Relaxed structures from a DFT study of propane adsorbed on α-cristobalite SiO2(101) with 4.9 single silanols per nm²

They can include metastable forms and reference structures, such as a clean host or a free molecule. Learned potentials proposed many of the starting structures, and made any amorphous part.

A slab (C3H24O64Si32), relaxed in r2SCAN+rVV10 with the first 40 atoms held:
123
Lattice="12.8567 0 0 -2.0524 12.6918 0 0 0 29" pbc="T T F"
H 7.08 2.814 5
H 3.353 5.987 5
H -0.375 9.16 5
H 8.755 12.333 5
H 1.73 0.184 5.474
H 10.859 3.357 5.474
H 7.132 6.53 5.474
H 3.405 9.703 5.474
O 5.86 1.102 6.332
O 2.133 4.275 6.332
O 11.262 7.448 6.332
O 7.535 10.621 6.332
Si 6.589 2.542 6.355
Si 2.862 5.715 6.355
Si -0.866 8.888 6.355
Si 8.264 12.061 6.355
Si 2.254 0.294 6.843
O 9.267 0.518 6.773
Si 11.383 3.467 6.843
O 5.539 3.691 6.773
Si 7.656 6.64 6.843
O 1.812 6.864 6.773
Si 3.929 9.813 6.843
O 10.941 10.037 6.773
O 0 2.816 6.898
O 9.129 5.989 6.898
O 5.402 9.162 6.898
O 1.675 12.335 6.898
Si 5.232 0.017 7.345
O 2.383 1.84 7.29
Si 1.505 3.19 7.345
O 11.512 5.013 7.29
Si 10.634 6.363 7.345
O 7.785 8.186 7.29
Si 6.907 9.536 7.345
O 4.058 11.358 7.29
O 7.806 2.577 7.414
O 4.078 5.75 7.414
O 0.351 8.923 7.414
O 9.48 12.096 7.414
Si 5.38 4.894 7.85
Si 9.106 1.719 7.853
O 10.407 2.675 7.864
O 6.68 5.851 7.862
Si 1.651 8.064 7.852
O 2.952 9.021 7.863
Si 10.78 11.237 7.854
O -0.775 12.194 7.863
O 5.229 0.654 8.829
O 1.521 3.827 8.826
O 10.65 7.008 8.822
O 6.926 10.184 8.821
O 1.463 7.473 9.344
O 8.914 1.149 9.353
O 5.207 4.323 9.35
O 10.589 10.661 9.351
O 0.038 2.183 10.245
O 9.183 5.359 10.242
O 5.434 8.549 10.23
Si 4.558 0.438 10.278
Si 0.832 3.595 10.262
Si 9.971 6.775 10.261
Si 6.238 9.955 10.256
O 1.705 11.723 10.28
O 3.567 1.668 10.617
O -0.178 4.815 10.582
O 8.955 7.987 10.587
O 5.231 11.173 10.581
Si 9.378 1.366 10.892
Si 5.667 4.566 10.884
Si 1.926 7.704 10.879
Si 11.051 10.877 10.89
O 3.397 7.098 11.148
O 10.845 0.753 11.152
O 7.127 3.947 11.176
O 5.792 6.136 11.236
O 2.043 9.275 11.219
O -0.34 10.262 11.153
O 9.497 2.933 11.259
O -1.688 12.446 11.252
O 5.728 0.454 11.398
Si 12.394 1.132 11.382
O 1.979 3.615 11.402
Si 8.68 4.318 11.387
O 11.129 6.798 11.391
Si 4.941 7.5 11.371
O 7.392 9.964 11.391
Si 1.206 10.645 11.394
Si -0.405 5.932 11.736
Si 8.717 9.104 11.74
Si 4.997 12.28 11.742
O 8.317 0.589 11.834
Si 3.33 2.8 11.755
O 4.588 3.812 11.82
O 0.868 6.926 11.827
O 9.985 10.103 11.832
O -0.229 1.807 12.846
O 8.934 5.002 12.845
O 5.175 8.182 12.833
O 1.429 11.26 12.879
O -0.76 5.205 13.149
H 0.66 1.719 13.213
O 3.009 2.138 13.204
H 9.847 4.969 13.166
H 6.079 8.133 13.173
O 8.363 8.375 13.153
H 2.341 11.281 13.198
O 4.659 11.545 13.155
H -0.347 4.355 13.334
H 8.768 7.52 13.332
H 5.025 10.666 13.302
H 6.211 2.203 13.426
H 3.669 1.567 13.605
H 6.64 4.495 14.322
H 8.478 2.647 14.378
C 6.337 2.361 14.502
H 4.95 4.043 14.572
H 8.006 0.97 14.668
C 5.978 3.801 14.847
C 7.764 2.007 14.902
H 5.644 1.675 15.008
H 6.094 3.983 15.918
H 7.913 2.157 15.974

A slab (C3H24O64Si32), relaxed in r2SCAN+rVV10 with the first 40 atoms held:
123
Lattice="12.8567 0 0 -2.0524 12.6918 0 0 0 29" pbc="T T F"
H 7.08 2.814 5
H 3.353 5.987 5
H -0.375 9.16 5
H 8.755 12.333 5
H 1.73 0.184 5.474
H 10.859 3.357 5.474
H 7.132 6.53 5.474
H 3.405 9.703 5.474
O 5.86 1.102 6.332
O 2.133 4.275 6.332
O 11.262 7.448 6.332
O 7.535 10.621 6.332
Si 6.589 2.542 6.355
Si 2.862 5.715 6.355
Si -0.866 8.888 6.355
Si 8.264 12.061 6.355
Si 2.254 0.294 6.843
O 9.267 0.518 6.773
Si 11.383 3.467 6.843
O 5.539 3.691 6.773
Si 7.656 6.64 6.843
O 1.812 6.864 6.773
Si 3.929 9.813 6.843
O 10.941 10.037 6.773
O 0 2.816 6.898
O 9.129 5.989 6.898
O 5.402 9.162 6.898
O 1.675 12.335 6.898
Si 5.232 0.017 7.345
O 2.383 1.84 7.29
Si 1.505 3.19 7.345
O 11.512 5.013 7.29
Si 10.634 6.363 7.345
O 7.785 8.186 7.29
Si 6.907 9.536 7.345
O 4.058 11.358 7.29
O 7.806 2.577 7.414
O 4.078 5.75 7.414
O 0.351 8.923 7.414
O 9.48 12.096 7.414
Si 9.107 1.72 7.851
O 10.408 2.677 7.863
Si 5.378 4.891 7.853
O 6.679 5.848 7.863
Si 1.651 8.064 7.853
O 2.952 9.021 7.863
Si 10.78 11.238 7.854
O -0.775 12.193 7.863
O 5.246 0.656 8.825
O 1.519 3.833 8.823
O 10.655 7.007 8.822
O 6.912 10.172 8.829
O 5.188 4.31 9.348
O 8.927 1.152 9.351
O 1.46 7.49 9.352
O 10.588 10.666 9.353
O 0.045 2.187 10.243
O 9.16 5.373 10.234
O 1.711 11.705 10.242
Si 4.556 0.426 10.26
Si 0.836 3.602 10.261
Si 9.964 6.779 10.256
O 5.433 8.544 10.267
Si 6.235 9.951 10.274
O 3.546 1.645 10.579
O -0.177 4.817 10.584
O 8.958 8.001 10.572
O 5.238 11.178 10.605
Si 9.381 1.388 10.889
Si 5.647 4.535 10.886
Si 1.917 7.709 10.892
Si 11.047 10.884 10.893
O 10.845 0.775 11.173
O 9.504 2.957 11.247
O 7.118 3.931 11.153
O 5.762 6.105 11.238
O 3.384 7.099 11.159
O -0.341 10.277 11.155
O 2.034 9.278 11.253
O -1.694 12.453 11.257
O 5.706 0.447 11.397
Si 12.398 1.145 11.387
O 1.993 3.624 11.392
Si 8.662 4.327 11.376
O 11.116 6.791 11.393
Si 4.931 7.48 11.393
O 7.396 9.965 11.402
Si 1.207 10.657 11.382
Si 3.316 2.759 11.736
Si -0.414 5.931 11.74
Si 8.723 9.102 11.74
Si 4.994 12.305 11.746
O 8.303 0.626 11.821
O 4.587 3.755 11.829
O 0.852 6.933 11.831
O 9.987 10.105 11.836
O -0.203 1.826 12.846
O 8.898 5.014 12.837
O 1.444 11.337 12.844
O 5.164 8.123 12.868
O 2.963 2.027 13.147
O 8.388 8.349 13.145
H 0.709 1.786 13.168
H 9.8 4.954 13.182
O -0.765 5.2 13.152
H 6.071 8.101 13.199
H 2.343 11.272 13.194
O 4.655 11.614 13.18
H 3.368 1.172 13.325
H -0.359 4.345 13.329
H 8.755 7.467 13.279
H 7.856 11.885 13.384
H 5.195 10.875 13.475
H 10.282 1.56 14.087
C 8.144 12.102 14.418
H 9.233 11.996 14.453
H 8.726 0.979 14.692
C 9.808 0.843 14.759
H 7.747 10.063 15.076
C 7.505 11.089 15.36
H 6.416 11.2 15.372
H 10.113 1.095 15.779
H 7.846 11.241 16.386

A slab (C3H24O64Si32), relaxed in r2SCAN+rVV10 with the first 40 atoms held:
123
Lattice="12.8567 0 0 -2.0524 12.6918 0 0 0 29" pbc="T T F"
H 7.08 2.814 5
H 3.353 5.987 5
H -0.375 9.16 5
H 8.755 12.333 5
H 1.73 0.184 5.474
H 10.859 3.357 5.474
H 7.132 6.53 5.474
H 3.405 9.703 5.474
O 5.86 1.102 6.332
O 2.133 4.275 6.332
O 11.262 7.448 6.332
O 7.535 10.621 6.332
Si 6.589 2.542 6.355
Si 2.862 5.715 6.355
Si -0.866 8.888 6.355
Si 8.264 12.061 6.355
Si 2.254 0.294 6.843
O 9.267 0.518 6.773
Si 11.383 3.467 6.843
O 5.539 3.691 6.773
Si 7.656 6.64 6.843
O 1.812 6.864 6.773
Si 3.929 9.813 6.843
O 10.941 10.037 6.773
O 0 2.816 6.898
O 9.129 5.989 6.898
O 5.402 9.162 6.898
O 1.675 12.335 6.898
Si 5.232 0.017 7.345
O 2.383 1.84 7.29
Si 1.505 3.19 7.345
O 11.512 5.013 7.29
Si 10.634 6.363 7.345
O 7.785 8.186 7.29
Si 6.907 9.536 7.345
O 4.058 11.358 7.29
O 7.806 2.577 7.414
O 4.078 5.75 7.414
O 0.351 8.923 7.414
O 9.48 12.096 7.414
Si 9.106 1.719 7.853
O 10.408 2.675 7.864
Si 5.378 4.892 7.853
O 6.68 5.847 7.864
Si 1.651 8.064 7.853
O 2.952 9.021 7.863
Si 10.78 11.238 7.854
O -0.775 12.194 7.863
O 5.242 0.652 8.828
O 1.52 3.833 8.822
O 10.652 7.007 8.823
O 6.925 10.179 8.823
O 1.461 7.483 9.349
O 8.918 1.149 9.353
O 5.184 4.325 9.354
O 10.59 10.664 9.352
O 0.058 2.179 10.245
O 9.195 5.346 10.238
O 5.453 8.521 10.231
Si 4.567 0.424 10.272
Si 0.841 3.597 10.261
Si 9.974 6.767 10.261
Si 6.24 9.937 10.258
O 1.717 11.707 10.262
O 3.565 1.648 10.602
O -0.176 4.808 10.588
O 8.955 7.976 10.589
O 5.22 11.144 10.584
Si 9.381 1.358 10.892
Si 5.655 4.543 10.89
Si 1.923 7.704 10.887
Si 11.051 10.877 10.892
O 7.127 3.937 11.137
O 3.395 7.099 11.149
O 10.853 0.759 11.151
O 2.04 9.272 11.245
O -0.337 10.266 11.153
O 9.489 2.924 11.275
O 5.772 6.108 11.265
O -1.687 12.444 11.261
O 5.73 0.44 11.399
Si 12.401 1.135 11.384
O 2.002 3.628 11.387
Si 8.673 4.311 11.38
O 11.131 6.793 11.392
Si 4.941 7.486 11.377
O 7.396 9.956 11.39
Si 1.209 10.649 11.39
Si 3.325 2.771 11.746
Si -0.404 5.926 11.742
Si 8.72 9.095 11.74
Si 4.999 12.261 11.739
O 8.325 0.559 11.821
O 4.602 3.76 11.839
O 0.867 6.921 11.831
O 9.988 10.095 11.83
O -0.221 1.818 12.845
O 8.904 5.006 12.837
O 5.174 8.182 12.834
O 1.44 11.3 12.863
H 0.682 1.762 13.189
O 2.949 2.071 13.167
H 9.807 4.956 13.181
O -0.758 5.198 13.155
H 6.079 8.134 13.173
O 8.368 8.366 13.154
H 2.347 11.274 13.195
O 4.663 11.531 13.156
H 6.842 2.336 13.349
H -0.362 4.337 13.329
H 8.753 7.498 13.318
H 5.027 10.65 13.302
H 3.473 1.322 13.465
H 9.171 2.312 14.234
C 7.007 2.485 14.421
H 7.024 3.569 14.571
H 8.361 0.811 14.678
C 8.351 1.893 14.823
H 5.755 0.808 14.986
H 4.904 2.369 14.964
C 5.849 1.877 15.202
H 8.562 2.09 15.877
H 6.007 1.976 16.279

A slab (C3H24O64Si32), relaxed in r2SCAN+rVV10 with the first 40 atoms held:
123
Lattice="12.8567 0 0 -2.0524 12.6918 0 0 0 29" pbc="T T F"
H 7.08 2.814 5
H 3.353 5.987 5
H -0.375 9.16 5
H 8.755 12.333 5
H 1.73 0.184 5.474
H 10.859 3.357 5.474
H 7.132 6.53 5.474
H 3.405 9.703 5.474
O 5.86 1.102 6.332
O 2.133 4.275 6.332
O 11.262 7.448 6.332
O 7.535 10.621 6.332
Si 6.589 2.542 6.355
Si 2.862 5.715 6.355
Si -0.866 8.888 6.355
Si 8.264 12.061 6.355
Si 2.254 0.294 6.843
O 9.267 0.518 6.773
Si 11.383 3.467 6.843
O 5.539 3.691 6.773
Si 7.656 6.64 6.843
O 1.812 6.864 6.773
Si 3.929 9.813 6.843
O 10.941 10.037 6.773
O 0 2.816 6.898
O 9.129 5.989 6.898
O 5.402 9.162 6.898
O 1.675 12.335 6.898
Si 5.232 0.017 7.345
O 2.383 1.84 7.29
Si 1.505 3.19 7.345
O 11.512 5.013 7.29
Si 10.634 6.363 7.345
O 7.785 8.186 7.29
Si 6.907 9.536 7.345
O 4.058 11.358 7.29
O 7.806 2.577 7.414
O 4.078 5.75 7.414
O 0.351 8.923 7.414
O 9.48 12.096 7.414
Si 9.106 1.718 7.854
O 10.407 2.675 7.864
Si 5.378 4.892 7.854
O 6.68 5.848 7.863
Si 1.651 8.066 7.851
O 2.953 9.022 7.863
Si 10.78 11.238 7.853
O -0.775 12.193 7.863
O 5.246 0.659 8.824
O 1.517 3.83 8.825
O 10.649 7.005 8.824
O 6.925 10.183 8.821
O 1.465 7.491 9.349
O 10.588 10.66 9.35
O 8.917 1.145 9.354
O 5.188 4.321 9.354
O 9.172 5.362 10.245
O 5.447 8.537 10.232
O 1.702 11.725 10.248
Si 4.562 0.437 10.263
O 0.036 2.198 10.257
Si 0.835 3.608 10.266
Si 9.963 6.775 10.261
Si 6.238 9.951 10.257
O 3.561 1.662 10.586
O -0.167 4.833 10.588
O 8.953 7.993 10.582
O 5.226 11.166 10.579
Si 9.372 1.366 10.894
Si 5.646 4.546 10.893
Si 1.924 7.728 10.884
Si 11.047 10.885 10.888
O 10.842 0.762 11.164
O 7.115 3.94 11.16
O 3.392 7.124 11.161
O 2.041 9.298 11.236
O -0.341 10.278 11.156
O -1.692 12.455 11.242
O 9.486 2.935 11.256
O 5.763 6.116 11.252
O 5.718 0.447 11.396
Si 12.391 1.142 11.389
O 1.993 3.629 11.398
Si 8.664 4.317 11.384
O 11.118 6.798 11.395
Si 4.944 7.498 11.379
O 7.394 9.97 11.39
Si 1.204 10.67 11.381
Si 3.32 2.771 11.746
Si -0.406 5.95 11.74
Si 8.718 9.108 11.737
Si 4.99 12.275 11.74
O 8.31 0.585 11.833
O 4.585 3.772 11.839
O 0.858 6.957 11.828
O 9.986 10.107 11.832
O 8.905 4.998 12.845
O 5.2 8.186 12.835
O 1.441 11.337 12.849
O -0.222 1.801 12.857
O 8.364 8.375 13.148
O 4.644 11.535 13.149
H 0.687 1.765 13.184
O 2.97 2.034 13.156
H 9.809 4.942 13.185
O -0.753 5.233 13.16
H 6.111 8.141 13.159
H 2.339 11.269 13.199
H 3.374 1.176 13.327
H 8.762 7.515 13.321
H 5.023 10.663 13.305
H -0.273 4.433 13.395
H 2.751 5.774 13.388
H 2.422 8.335 13.854
C 2.771 5.631 14.471
H 2.418 4.619 14.684
H 3.816 5.687 14.788
H 0.888 6.605 14.844
C 2.428 8.104 14.922
C 1.927 6.687 15.175
H 3.456 8.225 15.271
H 1.806 8.845 15.426
H 1.921 6.492 16.253
